Relaxed structures from a DFT study of self-trapped holes (a peroxide at charge +2) in amorphous In-Zn oxide (In:Zn = 2:1)

They can include metastable forms and reference structures, such as a clean host or a free molecule. Learned potentials proposed many of the starting structures, and made any amorphous part.

A periodic cell (In48O96Zn24, charge +2), relaxed in r2SCAN:
168
Lattice="13.0111 0 0 0 13.0111 0 0 0 13.0111" pbc="T T T"
O 5.081 6.173 0.241
In 12.073 8.037 0.239
In 1.889 9.564 0.231
Zn 1.564 6.332 0.284
O 8.069 6.45 0.32
O 5.462 9.018 0.309
O 7.777 2.787 0.445
O 4.206 3.622 0.561
In 11.917 4.028 0.58
O 11.029 1.933 0.744
In 2.026 12.771 0.744
In 2.029 3.017 0.868
O 12.71 6.008 0.93
Zn 5.855 2.704 0.973
O 6.676 11.336 1.131
O 2.741 7.832 1.157
O 9.964 4.495 1.342
In 6.475 7.473 1.322
O 10.688 11.117 1.251
O 0.06 12.583 1.293
Zn 6.66 0.18 1.412
Zn 4.925 10.528 1.418
O 3.054 11.079 1.377
O 0.311 9.353 1.585
In 9.368 9.462 1.683
O 2.106 5.004 1.753
O 10.704 7.881 1.804
In 9.303 2.459 1.887
O 2.463 1.361 2.042
In 4.062 5.405 1.981
O 0.19 3.203 2.132
In 9.313 6.303 2.128
O 8.297 0.651 2.492
In 12.321 1.318 2.475
Zn 9.595 12.265 2.469
O 5.829 1.592 2.661
O 7.55 4.707 2.745
Zn 0.388 5.273 2.74
O 7.998 7.967 2.702
Zn 1.578 8.272 2.745
In 12.389 10.955 2.669
O 5.19 6.918 2.977
O 5.049 10.304 3.337
In 3.927 1.879 3.395
O 9.001 10.614 3.393
Zn 2.966 11.192 3.376
O 11.256 12.634 3.418
O 8.235 3.626 3.517
O 10.564 2.274 3.638
O 4.482 4.126 3.754
In 7.038 10.559 3.811
Zn 6.069 5.302 3.898
O 0.8 6.929 3.862
O 1.011 11.69 3.904
O 2.563 9.345 4.013
O 9.915 6.183 4.147
O 12.064 9.363 4.24
O 3.656 12.906 4.238
In 7.257 1.486 4.305
O 12.275 4.824 4.346
In 4.589 8.575 4.446
O 12.918 1.434 4.622
In 10.287 4.122 4.59
In 11.736 7.214 4.566
O 2.525 2.41 4.841
Zn 8.227 7.54 4.752
O 6.691 12.303 4.986
In 10.787 0.657 5.136
In 0.616 3.39 5.14
O 6.796 8.896 5.133
In 1.668 0.415 5.211
O 6.978 6.057 5.365
In 0.982 10.18 5.363
Zn 10.622 9.903 5.488
O 8.772 1.111 5.73
In 1.847 6.778 5.739
O 6.241 2.658 5.775
O 3.934 7.176 5.811
In 4.635 12.002 5.844
In 3.872 3.797 5.906
O 9.783 8.151 5.964
O 1.961 4.771 6.117
O 9.983 11.574 6.134
O 4.574 9.99 6.276
O 2.403 11.678 6.271
O 9.446 3.777 6.445
In 7.431 4.346 6.508
O 12.665 6.938 6.518
O 1.622 8.674 6.636
In 8.084 12.292 6.66
Zn 5.675 6.663 6.82
O 12.336 10.23 6.784
O 12.507 3.472 6.921
Zn 6.353 9.43 6.96
O 11.153 0.727 7.193
O 1.307 0.994 7.263
O 5.104 4.849 7.284
O 3.911 2.307 7.384
O 5.59 12.854 7.494
Zn 12.923 8.577 7.645
In 3.412 8.779 7.681
In 12.583 5.292 7.766
In 9.403 7.184 7.768
In 5.84 1.922 7.874
In 9.407 2.116 7.854
O 7.642 6.099 7.896
O 7.371 10.695 7.942
In 11.347 11.711 7.863
O 5.391 8.149 8.106
In 12.622 1.829 8.198
In 2.016 12.214 8.219
O 7.479 3.191 8.394
O 8.33 0.349 8.489
O 10.721 5.792 8.487
O 2.64 6.85 8.535
Zn 2.704 2.122 8.783
Zn 3.896 5.346 8.771
O 2.534 10.278 9.017
O 0.095 12.077 9.061
In 6.361 12.137 9.312
O 10.901 2.36 9.355
Zn 8.428 9.972 9.439
O 9.495 8.37 9.488
O 12.963 8.666 9.541
O 10.286 11.032 9.49
In 7.139 4.971 9.582
O 0.95 2.397 9.695
O 2.816 0.346 9.777
O 0.137 5.564 9.829
O 5.84 1.142 9.978
O 3.437 3.782 10.005
Zn 5.413 7.878 10.042
O 5.329 5.928 10.103
Zn 9.319 12.575 10.143
In 1.649 7.331 10.299
Zn 11.086 9.113 10.402
In 0.475 10.554 10.407
In 10.984 5.628 10.51
In 1.456 4.152 10.713
O 6.972 8.747 10.704
Zn 3.552 10.376 10.667
O 7.777 11.455 10.682
O 8.753 5.675 10.757
Zn 1.078 0.84 10.944
O 3.62 8.428 10.921
O 5.058 11.493 10.994
In 4.271 0.482 11.318
O 6.657 3.846 11.34
O 9.107 1.021 11.353
In 7.227 1.798 11.471
In 10.996 1.894 11.459
In 8.629 7.678 11.531
O 12.329 0.301 11.552
In 4.578 4.713 11.691
O 2.537 5.749 11.682
O 10.823 7.399 11.652
O 10.687 4.006 11.791
O 1.968 11.083 11.825
O 12.015 10.118 11.865
O 0.903 8 12.143
In 6.809 10.359 12.187
O 2.522 1.157 12.316
O 0.594 3.389 12.412
In 8.542 4.54 12.57
Zn 4.076 7.739 12.652
O 5.759 1.001 12.802
Zn 11.789 11.881 12.782
O 8.509 9.29 12.862

A periodic cell (In48O96Zn24, charge +2), relaxed in HSE06:
168
Lattice="13.0111 0 0 0 13.0111 0 0 0 13.0111" pbc="T T T"
In 12.072 8.003 0.245
In 1.845 9.573 0.232
O 5.068 6.167 0.258
Zn 1.567 6.333 0.3
O 8.062 6.462 0.32
O 5.493 8.999 0.325
O 7.771 2.81 0.451
O 4.198 3.635 0.557
In 11.921 4.014 0.559
O 11.013 1.942 0.743
In 2.035 12.797 0.796
In 2.036 3.042 0.884
O 12.706 5.989 0.937
Zn 5.837 2.695 0.978
O 6.62 11.378 1.019
O 2.716 7.868 1.15
O 9.964 4.512 1.309
In 6.473 7.456 1.338
O 10.701 11.117 1.264
O 0.072 12.602 1.312
Zn 6.673 0.196 1.387
Zn 4.923 10.526 1.399
O 3.038 11.087 1.372
O 0.286 9.36 1.588
In 9.355 9.47 1.655
O 2.119 5.014 1.776
O 10.679 7.894 1.758
In 9.302 2.48 1.88
O 2.502 1.399 2.04
In 4.074 5.38 1.992
O 0.184 3.194 2.103
In 9.328 6.31 2.121
O 8.298 0.675 2.479
In 12.305 1.333 2.47
Zn 9.591 12.276 2.464
O 5.828 1.586 2.682
Zn 0.382 5.251 2.746
O 8.01 7.941 2.701
Zn 1.558 8.281 2.748
In 12.382 10.963 2.677
O 7.587 4.719 2.777
O 5.188 6.897 2.978
O 5.067 10.281 3.316
O 8.923 10.634 3.316
In 3.936 1.86 3.424
Zn 2.959 11.184 3.374
O 11.254 12.648 3.414
O 8.259 3.645 3.502
O 10.575 2.288 3.626
O 4.498 4.109 3.765
Zn 6.082 5.303 3.908
O 0.794 6.923 3.866
In 7.017 10.55 3.872
O 0.995 11.678 3.918
O 2.559 9.346 4.01
O 9.978 6.178 4.124
In 7.274 1.487 4.3
O 12.069 9.342 4.255
O 3.649 12.888 4.252
O 12.301 4.782 4.368
In 4.575 8.581 4.438
O 12.933 1.44 4.617
In 10.3 4.122 4.587
In 11.765 7.201 4.587
Zn 8.228 7.533 4.754
O 2.541 2.387 4.867
O 6.684 12.287 5.037
In 10.811 0.675 5.121
O 6.785 8.882 5.144
In 1.661 0.406 5.223
In 0.636 3.376 5.181
O 7 6.041 5.381
In 0.988 10.176 5.369
Zn 10.66 9.853 5.555
O 8.8 1.077 5.683
In 1.855 6.769 5.721
O 6.287 2.634 5.792
O 3.928 7.183 5.787
In 3.879 3.799 5.91
In 4.617 11.998 5.864
O 9.766 8.122 5.998
O 1.992 4.774 6.077
O 10.008 11.546 6.133
O 4.557 9.987 6.255
O 2.381 11.682 6.28
O 9.441 3.754 6.427
In 7.432 4.342 6.532
O 12.679 6.92 6.531
O 1.633 8.656 6.612
In 8.135 12.278 6.642
Zn 5.667 6.668 6.8
O 12.355 10.219 6.798
O 12.559 3.485 6.967
Zn 6.33 9.445 6.964
O 11.172 0.726 7.169
O 1.305 0.991 7.271
O 5.103 4.865 7.263
O 3.937 2.364 7.418
O 5.461 12.851 7.543
Zn 12.961 8.568 7.653
In 3.407 8.773 7.673
In 9.405 2.118 7.835
In 12.569 5.301 7.794
In 9.392 7.177 7.8
In 11.37 11.72 7.849
In 5.852 1.9 7.875
O 7.658 6.081 7.918
O 7.362 10.72 7.918
O 5.379 8.151 8.094
In 12.625 1.824 8.207
In 2.027 12.218 8.229
O 8.284 0.386 8.426
O 7.472 3.196 8.4
O 10.719 5.801 8.511
O 2.645 6.862 8.558
Zn 2.708 2.119 8.791
Zn 3.906 5.343 8.772
O 2.56 10.279 8.983
O 0.106 12.06 9.051
O 10.884 2.31 9.337
In 6.321 12.125 9.294
Zn 8.464 10.015 9.408
O 10.264 11.092 9.444
O 9.499 8.39 9.492
O 12.988 8.664 9.549
In 7.144 4.966 9.596
O 0.944 2.404 9.7
O 2.812 0.353 9.778
O 0.13 5.557 9.838
O 5.842 1.133 9.98
O 3.425 3.803 10.026
Zn 5.409 7.87 10.034
O 5.338 5.917 10.106
Zn 9.264 12.613 10.098
In 1.674 7.333 10.325
Zn 11.108 9.07 10.418
In 0.464 10.555 10.398
In 10.98 5.623 10.525
O 7.749 11.458 10.643
In 1.453 4.16 10.712
O 6.967 8.729 10.712
Zn 3.534 10.361 10.66
O 8.752 5.675 10.776
O 3.624 8.418 10.936
Zn 1.077 0.864 10.969
O 5.04 11.491 10.966
In 4.272 0.464 11.311
O 9.071 1.05 11.326
O 6.653 3.857 11.346
In 10.964 1.885 11.447
In 7.201 1.82 11.467
In 8.621 7.684 11.533
O 12.315 0.325 11.56
In 4.567 4.732 11.695
O 2.526 5.755 11.688
O 10.821 7.388 11.654
O 10.707 3.991 11.774
O 12.01 10.135 11.838
O 1.955 11.035 11.8
O 0.881 7.992 12.151
In 6.813 10.35 12.158
O 2.534 1.105 12.327
O 0.632 3.403 12.421
In 8.527 4.554 12.582
Zn 4.08 7.756 12.683
O 5.746 1.033 12.788
O 8.532 9.316 12.828
Zn 11.794 11.883 12.783

A periodic cell (In48O96Zn24, charge +1, net moment 1 μB), relaxed in r2SCAN:
168
Lattice="13.0111 0 0 0 13.0111 0 0 0 13.0111" pbc="T T T"
In 12.127 8.147 0.148
O 5.037 6.184 0.191
Zn 1.62 6.356 0.345
O 8.157 6.518 0.27
In 1.948 9.622 0.251
O 7.877 2.749 0.397
O 5.574 8.975 0.351
O 4.131 3.574 0.485
In 11.909 4.066 0.627
O 11.038 1.992 0.781
In 2.061 12.806 0.812
In 2.055 3.08 0.908
O 12.723 6.054 0.954
Zn 5.925 2.868 1.051
O 2.743 7.897 1.146
O 6.72 11.363 1.065
O 10.703 11.187 1.244
O 0.08 12.612 1.305
Zn 6.646 0.205 1.404
O 9.925 4.541 1.415
In 6.474 7.299 1.392
O 3.142 11.118 1.382
Zn 5.021 10.484 1.458
O 0.354 9.415 1.578
In 9.312 9.572 1.583
O 10.773 8.089 1.708
O 6.376 4.739 1.846
O 2.199 5.063 1.839
In 9.273 2.49 1.944
In 9.533 6.481 1.974
O 2.444 1.402 2.088
In 4.221 5.323 2.092
O 0.207 3.264 2.197
O 8.31 0.642 2.493
In 12.338 1.342 2.478
Zn 9.617 12.296 2.493
O 8.061 7.954 2.638
O 5.856 1.578 2.672
Zn 1.57 8.277 2.741
In 12.396 10.964 2.678
Zn 0.424 5.304 2.769
O 5.057 7.076 2.936
In 3.956 1.851 3.42
O 5.113 10.333 3.383
O 9.015 10.615 3.368
Zn 2.997 11.199 3.377
O 11.279 12.636 3.445
O 10.611 2.28 3.631
O 8.154 3.451 3.676
Zn 6.542 4.591 3.735
O 4.585 3.993 3.856
O 0.789 6.948 3.882
In 7.093 10.485 3.916
O 1.034 11.704 3.91
O 9.88 6.187 4.04
O 2.574 9.359 3.995
O 12.107 9.35 4.247
In 7.331 1.461 4.326
O 3.684 12.891 4.257
O 12.213 4.857 4.383
In 4.577 8.539 4.388
In 10.19 4.119 4.545
O 12.926 1.429 4.64
In 11.725 7.177 4.649
Zn 8.226 7.393 4.658
O 2.514 2.384 4.858
In 0.603 3.402 5.109
O 6.745 12.254 5.056
In 1.687 0.408 5.239
In 10.851 0.672 5.164
O 6.978 5.828 5.152
O 6.875 8.767 5.164
In 1.009 10.175 5.356
Zn 10.679 9.87 5.502
In 1.857 6.769 5.74
O 8.849 1.074 5.763
O 6.283 2.56 5.843
O 3.932 7.189 5.83
In 4.666 11.961 5.848
In 3.877 3.775 5.918
O 9.894 8.064 5.92
O 1.976 4.764 6.064
O 4.63 9.944 6.243
O 10.038 11.523 6.164
O 2.433 11.655 6.281
O 9.485 3.775 6.469
In 7.446 4.284 6.523
O 12.709 6.911 6.562
O 1.651 8.667 6.627
Zn 5.689 6.6 6.666
In 8.162 12.262 6.682
O 12.383 10.212 6.799
O 12.575 3.443 6.942
Zn 6.386 9.364 6.965
O 11.185 0.698 7.239
O 1.314 0.946 7.293
O 5.127 4.832 7.279
O 3.909 2.327 7.424
In 3.459 8.734 7.649
O 5.467 12.828 7.559
In 9.419 7.151 7.736
Zn 12.976 8.561 7.659
In 12.586 5.258 7.788
O 7.636 6.088 7.805
In 5.838 1.889 7.9
In 9.428 2.109 7.877
O 7.366 10.683 7.92
In 11.408 11.686 7.888
O 5.426 8.069 8.07
In 12.648 1.816 8.231
In 2.068 12.187 8.239
O 7.494 3.179 8.424
O 8.321 0.347 8.488
O 10.719 5.762 8.486
O 2.647 6.832 8.538
Zn 2.722 2.112 8.835
Zn 3.911 5.33 8.757
O 2.587 10.236 9.004
O 0.145 12.031 9.103
In 6.343 12.129 9.311
O 10.921 2.397 9.371
O 9.496 8.367 9.43
Zn 8.41 9.959 9.421
O 12.966 8.64 9.548
O 10.297 11.014 9.488
In 7.133 4.978 9.556
O 0.958 2.366 9.742
O 2.844 0.331 9.801
O 0.132 5.539 9.844
O 5.851 1.139 9.998
O 3.413 3.791 10.006
Zn 5.42 7.851 10.017
O 5.326 5.904 10.096
Zn 9.325 12.559 10.142
In 1.685 7.305 10.316
Zn 11.07 9.149 10.365
In 0.526 10.489 10.426
In 10.983 5.624 10.512
O 7.776 11.45 10.645
O 8.747 5.684 10.721
O 6.972 8.746 10.664
Zn 3.588 10.361 10.66
In 1.438 4.133 10.753
O 3.668 8.416 10.933
Zn 1.087 0.784 10.967
O 5.072 11.491 11.018
O 9.121 1.02 11.322
O 6.673 3.863 11.348
In 4.289 0.488 11.365
In 7.238 1.805 11.492
In 10.987 1.926 11.491
In 8.645 7.697 11.482
O 12.306 0.32 11.553
O 10.843 7.414 11.615
In 4.557 4.7 11.7
O 2.498 5.747 11.697
O 10.673 4.041 11.839
O 2.007 11.089 11.807
O 12.018 10.124 11.865
O 0.958 8.066 12.12
In 6.819 10.35 12.164
O 2.514 1.131 12.331
O 0.582 3.405 12.471
In 8.498 4.565 12.572
Zn 4.121 7.798 12.694
O 8.643 9.403 12.696
O 5.761 1.064 12.826
Zn 11.796 11.909 12.778

A periodic cell (In48O96Zn24, charge +1, net moment 1 μB), relaxed in HSE06:
168
Lattice="13.0111 0 0 0 13.0111 0 0 0 13.0111" pbc="T T T"
In 12.122 8.156 0.13
O 5.067 6.156 0.249
O 8.151 6.539 0.269
In 1.929 9.625 0.262
O 7.875 2.752 0.389
Zn 1.604 6.362 0.359
O 5.575 8.977 0.352
O 4.129 3.611 0.516
In 11.914 4.052 0.6
O 11.024 2.002 0.778
In 2.055 3.122 0.947
In 2.066 12.839 0.865
Zn 5.891 2.819 1.021
O 12.705 6.038 0.952
O 6.661 11.403 0.974
O 2.726 7.915 1.157
O 10.718 11.189 1.261
O 0.09 12.64 1.334
Zn 6.662 0.222 1.388
O 9.917 4.557 1.37
In 6.488 7.35 1.393
Zn 5.009 10.506 1.436
O 3.113 11.132 1.385
O 0.335 9.436 1.576
In 9.32 9.578 1.566
O 10.758 8.094 1.658
O 6.478 4.728 1.795
In 9.269 2.509 1.932
O 2.193 5.082 1.87
In 9.545 6.486 1.962
O 2.484 1.447 2.086
In 4.205 5.335 2.111
O 0.192 3.262 2.175
O 8.313 0.664 2.481
In 12.316 1.363 2.478
Zn 9.614 12.306 2.498
O 8.083 7.935 2.639
O 5.85 1.575 2.685
Zn 1.525 8.292 2.749
In 12.393 10.979 2.693
Zn 0.388 5.296 2.774
O 5.092 7.047 2.943
O 8.939 10.635 3.298
In 3.964 1.838 3.449
O 5.121 10.302 3.354
Zn 2.989 11.191 3.385
O 11.275 12.649 3.452
O 10.612 2.294 3.618
O 8.141 3.461 3.636
O 4.579 3.989 3.837
Zn 6.515 4.591 3.78
O 0.758 6.947 3.888
O 1.02 11.699 3.932
O 9.922 6.18 4.016
O 2.563 9.355 3.993
In 7.069 10.484 3.954
In 7.357 1.5 4.31
O 12.107 9.338 4.258
O 3.679 12.878 4.271
O 12.218 4.821 4.41
In 4.562 8.54 4.367
In 10.178 4.117 4.533
O 12.938 1.443 4.64
In 11.729 7.158 4.683
Zn 8.232 7.389 4.655
O 2.527 2.364 4.884
In 0.612 3.396 5.147
O 6.731 12.235 5.087
In 10.868 0.703 5.15
O 7 5.842 5.184
O 6.877 8.773 5.166
In 1.681 0.406 5.258
In 1.009 10.174 5.365
Zn 10.71 9.828 5.558
O 8.864 1.045 5.724
In 1.851 6.769 5.716
O 6.311 2.566 5.846
O 3.917 7.2 5.798
In 3.878 3.783 5.912
O 9.906 8.017 5.948
In 4.655 11.962 5.865
O 2.003 4.774 6.005
O 4.612 9.946 6.217
O 10.032 11.477 6.189
O 2.414 11.663 6.291
O 9.47 3.746 6.449
In 7.444 4.296 6.549
Zn 5.674 6.609 6.636
O 12.723 6.893 6.582
O 1.657 8.654 6.607
In 8.181 12.251 6.663
O 12.396 10.203 6.812
O 12.638 3.46 6.996
Zn 6.364 9.379 6.957
O 11.207 0.686 7.208
O 1.313 0.94 7.311
O 5.117 4.854 7.254
O 3.927 2.384 7.451
In 3.456 8.729 7.631
O 5.41 12.84 7.574
Zn -0.001 8.558 7.672
In 12.586 5.268 7.827
O 7.663 6.061 7.845
In 9.422 7.129 7.763
In 5.839 1.886 7.893
In 9.42 2.099 7.857
O 7.345 10.701 7.908
In 11.412 11.684 7.88
O 5.415 8.068 8.051
In 12.647 1.808 8.238
In 2.065 12.177 8.252
O 8.312 0.356 8.444
O 7.483 3.178 8.429
O 10.726 5.759 8.518
O 2.659 6.844 8.563
Zn 2.713 2.102 8.83
Zn 3.928 5.327 8.766
O 2.623 10.232 8.967
O 0.145 12.001 9.095
O 10.902 2.332 9.35
In 6.323 12.126 9.292
O 9.487 8.37 9.426
Zn 8.404 9.966 9.4
O 10.294 11.026 9.47
In 7.147 4.968 9.581
O 12.987 8.644 9.561
O 0.95 2.377 9.748
O 2.841 0.332 9.793
O 0.136 5.537 9.865
O 5.858 1.129 9.991
O 3.412 3.809 10.036
Zn 5.42 7.843 10.002
O 5.345 5.894 10.11
Zn 9.291 12.566 10.111
In 1.719 7.311 10.343
Zn 11.066 9.154 10.354
In 0.51 10.487 10.432
In 10.986 5.63 10.537
O 7.755 11.445 10.615
O 6.974 8.734 10.667
Zn 3.578 10.333 10.65
In 1.448 4.14 10.759
O 8.749 5.676 10.753
Zn 1.09 0.816 10.994
O 3.681 8.395 10.953
O 5.063 11.484 10.98
In 4.292 0.462 11.347
O 9.096 1.027 11.302
O 6.667 3.863 11.358
In 7.225 1.815 11.48
In 10.957 1.912 11.477
In 8.641 7.702 11.486
O 12.3 0.339 11.566
O 10.836 7.423 11.606
In 4.553 4.718 11.715
O 2.505 5.754 11.718
O 10.71 4.022 11.814
O 2.004 11.027 11.782
O 12.012 10.128 11.862
O 0.95 8.057 12.134
In 6.813 10.348 12.139
O 2.539 1.068 12.337
O 0.631 3.417 12.485
In 8.467 4.581 12.596
Zn 4.124 7.779 12.729
O 8.624 9.407 12.698
O 5.75 1.086 12.803
Zn 11.806 11.915 12.79
